Relaxed surfaces of Li3LuCl6 (C2)

Miller indices refer to the conventional cell with roughly a = 6.5 Å, b = 11.2 Å, c = 6.5 Å, beta = 109.7°. A slab's termination, or an adsorbate's site, needn't be the most stable one. Unless it was free, the lattice is the bulk crystal's, which may come from another functional.

A (001) slab (24 Cl, 12 Li and 4 Lu atoms), relaxed in r2SCAN:
40
Lattice="6.4817 0 0 0 11.1334 0 0 0 27.2809" pbc="T T F"
Li 1.124 5.529 8.184
Cl 2.217 0.053 9.141
Cl 5.508 5.654 9.089
Cl 5.461 1.925 9.249
Cl 2.18 3.78 9.212
Cl 2.127 7.353 9.199
Cl 5.376 9.336 9.242
Li 0.106 0.055 10.42
Li 3.263 9.427 10.54
Lu 3.298 1.845 10.588
Li 6.434 3.648 10.746
Lu 6.436 7.531 10.667
Li 3.139 5.566 10.836
Cl 4.313 3.782 12.041
Cl 1.147 9.351 12.011
Cl 4.223 0.018 12.115
Cl 1.15 1.813 12.056
Cl 0.938 5.581 12.092
Cl 4.305 7.353 12.072
Li 2.145 0.006 13.592
Li 5.351 5.573 13.689
Cl 0.076 0.014 15.189
Cl 3.191 1.786 15.209
Cl 3.274 5.584 15.166
Cl 6.346 7.38 15.225
Cl 3.183 9.349 15.24
Cl 6.349 3.784 15.27
Li 4.357 -0.001 16.445
Li 1.062 9.214 16.535
Lu 1.06 1.964 16.614
Li 4.233 3.861 16.741
Lu 4.198 7.412 16.693
Li 0.909 5.621 16.86
Cl 2.12 3.769 18.039
Cl 2.035 7.492 18.032
Cl 5.369 1.786 18.082
Cl 5.279 5.62 18.14
Cl 5.316 9.346 18.069
Cl 1.988 0.087 18.191
Li 6.372 11.096 19.097

A (001) slab with CO added as an adsorbate (1 C, 24 Cl, 12 Li, 4 Lu and 1 O atoms), relaxed in r2SCAN with the first 27 atoms held:
42
Lattice="6.4817 0 0 0 11.1334 0 0 0 27.2809" pbc="T T F"
Li 1.124 5.529 6.934
Cl 5.508 5.654 7.839
Cl 2.217 0.053 7.891
Cl 2.127 7.353 7.949
Cl 5.461 1.925 7.999
Cl 2.18 3.78 7.962
Cl 5.376 9.336 7.992
Li 0.106 0.055 9.17
Lu 3.298 1.845 9.338
Li 3.263 9.427 9.29
Lu 6.436 7.531 9.417
Li 6.434 3.648 9.496
Li 3.139 5.566 9.586
Cl 1.15 1.813 10.806
Cl 4.313 3.782 10.791
Cl 0.938 5.581 10.842
Cl 4.305 7.353 10.822
Cl 1.147 9.351 10.761
Cl 4.223 0.018 10.865
Li 2.145 0.006 12.342
Li 5.351 5.573 12.439
Cl 0.076 0.014 13.939
Cl 3.274 5.584 13.916
Cl 3.191 1.786 13.959
Cl 6.349 3.784 14.02
Cl 6.346 7.38 13.975
Cl 3.183 9.349 13.99
Li 4.35 0.003 15.216
Li 1.058 9.223 15.29
Lu 1.059 1.961 15.365
Lu 4.199 7.416 15.438
Li 4.233 3.858 15.491
Li 0.904 5.619 15.601
Cl 5.382 1.784 16.845
Cl 2.121 3.771 16.788
Cl 2.036 7.493 16.788
Cl 5.321 9.344 16.809
Cl 2.011 0.082 16.921
Cl 5.278 5.622 16.892
Li 6.394 11.088 17.9
C 0.387 10.093 19.861
O 0.713 9.468 20.732
